Relaxed crystal structures

LiLa4RhO8 (Cmmm), relaxed in r2SCAN:
{"group": "Cmmm", "cell": {"a": 5.746, "b": 12.536, "c": 5.697}, "sites": [["Li", "2a", 0, 0, 0], ["La", "4i", 0, 0.3517, 0], ["La", "4j", 0, 0.1503, 0.5], ["Rh", "2c", 0.5, 0, 0.5], ["O", "8m", 0.25, 0.25, 0.2477], ["O", "8o", 0.2548, 0, 0.2592]]}

La3AsO6 (Cmc21), relaxed in r2SCAN:
{"group": "Cmc2_1", "cell": {"a": 9.345, "b": 11.714, "c": 6.206}, "sites": [["La", "4a", 0, 0.0998, 0], ["La", "8b", 0.197, 0.3913, 0.0396], ["As", "4a", 0, 0.3267, 0.5965], ["O", "4a", 0, 0.2814, 0.1247], ["O", "4a", 0, 0.4549, 0.7615], ["O", "8b", 0.1455, 0.2498, 0.7169], ["O", "8b", 0.1626, 0.0107, 0.2707]]}

SrLa4Si3O13 (P-3), relaxed in r2SCAN:
{"group": "P-3", "cell": {"a": 9.705, "c": 7.254}, "sites": [["Sr", "2d", "1/3", "2/3", 0.0033], ["La", "2d", "1/3", "2/3", 0.5038], ["La", "6g", 0.0129, 0.245, 0.2476], ["Si", "6g", 0.4, 0.3705, 0.2529], ["O", "2c", 0, 0, 0.2566], ["O", "6g", 0.1622, 0.6788, 0.2588], ["O", "6g", 0.5288, 0.1225, 0.2497], ["O", "6g", 0.0956, 0.3493, 0.5661], ["O", "6g", 0.0818, 0.3332, 0.925]]}
